Relaxed crystal structures

V2O3 (Ia-3), relaxed in HSE06:
{"group": "Ia-3", "cell": {"a": 9.376}, "sites": [["V", "8a", 0, 0, 0], ["V", "24d", 0.2824, 0, 0.25], ["O", "48e", 0.0967, 0.1423, 0.6293]]}
